Relaxed surfaces of Mo2GaC (P63/mmc)

Miller indices refer to the conventional cell with roughly a = 3.0 Å, c = 13.1 Å. A slab's termination, or an adsorbate's site, needn't be the most stable one. Unless it was free, the lattice is the bulk crystal's, which may come from another functional.

A (10-10) slab with H2O added as an adsorbate (C16Ga16H2Mo32O), relaxed in r2SCAN with the first 32 atoms held:
67
Lattice="6.1127 0 0 0 13.0896 0 0 0 26.0499" pbc="T T F"
Ga 1.528 3.272 6.213
Ga 4.585 3.272 6.213
Mo 0 1.273 7.193
Mo 3.056 1.273 7.193
Mo 0 5.272 7.193
Mo 3.056 5.272 7.193
C 1.528 6.59 7.672
C 4.585 6.59 7.672
C 1.528 13.044 7.672
C 4.585 13.044 7.672
Mo 0 7.654 8.662
Mo 3.056 7.654 8.662
Mo 0 11.98 8.662
Mo 3.056 11.98 8.662
Ga 0 3.272 8.83
Ga 3.056 3.272 8.83
Ga 1.528 9.817 9.381
Ga 4.585 9.817 9.381
Mo 1.528 1.108 9.603
Mo 4.585 1.108 9.603
Mo 1.528 5.437 9.603
Mo 4.585 5.437 9.603
C 0 6.657 10.42
C 3.056 6.657 10.42
C 0 12.978 10.42
C 3.056 12.978 10.42
Ga 1.528 3.272 11.309
Ga 4.585 3.272 11.309
Mo 1.528 7.755 11.392
Mo 4.585 7.755 11.392
Mo 1.528 11.88 11.392
Mo 4.585 11.88 11.392
Mo 0 1.207 12.161
Mo 3.056 1.207 12.161
Mo 0.001 5.341 12.16
Mo 3.054 5.342 12.161
Ga 0.001 9.817 12.25
Ga 3.054 9.816 12.249
C 1.527 0.111 13.131
C 4.584 0.11 13.131
C 1.526 6.436 13.143
C 4.584 6.431 13.13
Mo 3.056 7.651 13.967
Mo 6.11 7.653 13.967
Mo 0 11.984 13.956
Mo 3.055 11.985 13.955
Ga 0 3.272 14.151
Ga 3.055 3.271 14.153
Ga 1.528 9.811 14.746
Ga 4.581 9.823 14.719
Mo 1.527 1.12 14.887
Mo 4.584 1.118 14.888
Mo 1.529 5.42 14.883
Mo 4.583 5.423 14.881
C 3.055 0.06 15.879
C 6.111 0.059 15.88
C 3.063 6.483 15.871
C 6.104 6.482 15.869
Mo 1.525 7.789 16.402
Mo 4.583 7.818 16.35
Mo 1.527 11.831 16.364
Mo 4.583 11.829 16.359
Ga 3.065 9.825 17.325
Ga 6.1 9.826 17.319
H 1.279 5.79 18.233
O 1.479 6.704 18.475
H 2.393 6.697 18.783

A (10-10) slab with NH3 added as an adsorbate (C16Ga16H3Mo32N), relaxed in r2SCAN with the first 32 atoms held:
68
Lattice="6.1127 0 0 0 13.0896 0 0 0 26.0499" pbc="T T F"
Ga 1.528 3.272 6.213
Ga 4.585 3.272 6.213
Mo 0 1.273 7.193
Mo 3.056 1.273 7.193
Mo 0 5.272 7.193
Mo 3.056 5.272 7.193
C 1.528 6.59 7.672
C 4.585 6.59 7.672
C 1.528 13.044 7.672
C 4.585 13.044 7.672
Mo 0 7.654 8.662
Mo 3.056 7.654 8.662
Mo 0 11.98 8.662
Mo 3.056 11.98 8.662
Ga 0 3.272 8.83
Ga 3.056 3.272 8.83
Ga 1.528 9.817 9.381
Ga 4.585 9.817 9.381
Mo 1.528 1.108 9.603
Mo 4.585 1.108 9.603
Mo 1.528 5.437 9.603
Mo 4.585 5.437 9.603
C 0 6.657 10.42
C 3.056 6.657 10.42
C 0 12.978 10.42
C 3.056 12.978 10.42
Ga 1.528 3.272 11.309
Ga 4.585 3.272 11.309
Mo 1.528 7.755 11.392
Mo 4.585 7.755 11.392
Mo 1.528 11.88 11.392
Mo 4.585 11.88 11.392
Mo 0 1.207 12.161
Mo 3.056 1.207 12.161
Mo 0.002 5.342 12.16
Mo 3.054 5.342 12.16
Ga 0.002 9.817 12.248
Ga 3.054 9.817 12.248
C 1.528 0.11 13.13
C 4.585 0.109 13.132
C 1.528 6.44 13.143
C 4.585 6.433 13.128
Mo 3.06 7.654 13.966
Mo 6.109 7.654 13.966
Mo 0.001 11.984 13.955
Mo 3.056 11.984 13.955
Ga 0.001 3.272 14.151
Ga 3.055 3.272 14.151
Ga 4.584 9.822 14.716
Ga 1.528 9.807 14.753
Mo 1.528 1.12 14.885
Mo 4.585 1.118 14.889
Mo 1.528 5.422 14.88
Mo 4.584 5.425 14.88
C 3.057 0.06 15.879
C 6.112 0.06 15.879
C 3.067 6.483 15.868
C 6.102 6.483 15.867
Mo 1.528 7.772 16.425
Mo 4.585 7.821 16.352
Mo 1.528 11.835 16.366
Mo 4.584 11.827 16.358
Ga 3.064 9.826 17.32
Ga 6.104 9.827 17.32
H 0.723 6.073 18.501
H 2.364 6.116 18.526
N 1.529 6.687 18.456
H 1.5 7.311 19.252

A (10-10) slab with NH3 added as an adsorbate (C16Ga16H3Mo32N), relaxed in r2SCAN with the first 32 atoms held:
68
Lattice="6.1127 0 0 0 13.0896 0 0 0 26.0499" pbc="T T F"
Ga 1.528 3.272 6.213
Ga 4.585 3.272 6.213
Mo 0 1.273 7.193
Mo 3.056 1.273 7.193
Mo 0 5.272 7.193
Mo 3.056 5.272 7.193
C 1.528 6.59 7.672
C 4.585 6.59 7.672
C 1.528 13.044 7.672
C 4.585 13.044 7.672
Mo 0 7.654 8.662
Mo 3.056 7.654 8.662
Mo 0 11.98 8.662
Mo 3.056 11.98 8.662
Ga 0 3.272 8.83
Ga 3.056 3.272 8.83
Ga 1.528 9.817 9.381
Ga 4.585 9.817 9.381
Mo 1.528 1.108 9.603
Mo 4.585 1.108 9.603
Mo 1.528 5.437 9.603
Mo 4.585 5.437 9.603
C 0 6.657 10.42
C 3.056 6.657 10.42
C 0 12.978 10.42
C 3.056 12.978 10.42
Ga 1.528 3.272 11.309
Ga 4.585 3.272 11.309
Mo 1.528 7.755 11.392
Mo 4.585 7.755 11.392
Mo 1.528 11.88 11.392
Mo 4.585 11.88 11.392
Mo 0 1.216 12.164
Mo 3.056 1.216 12.165
Mo 0 5.329 12.163
Mo 3.056 5.329 12.165
Ga 0 9.817 12.234
Ga 3.056 9.817 12.243
C 1.526 0.113 13.126
C 4.587 0.113 13.126
C 1.526 6.432 13.126
C 4.586 6.432 13.126
Mo 0 7.658 13.94
Mo 3.056 7.652 13.935
Mo 0 11.976 13.94
Mo 3.056 11.983 13.935
Ga 0 3.273 14.195
Ga 3.056 3.273 14.202
Ga 1.533 9.817 14.703
Ga 4.58 9.817 14.703
Mo 1.528 1.095 14.899
Mo 4.585 1.095 14.899
Mo 1.528 5.449 14.899
Mo 4.585 5.449 14.899
C 0 0.02 15.883
C 3.056 0.017 15.888
C 0 6.526 15.883
C 3.056 6.528 15.889
Mo 1.529 7.846 16.356
Mo 4.583 7.846 16.356
Mo 1.529 11.789 16.356
Mo 4.583 11.789 16.356
Ga 3.056 9.817 17.351
Ga 0 9.816 17.524
N 0 9.857 19.733
H 0 8.922 20.123
H 0.823 10.349 20.06
H 5.289 10.349 20.06
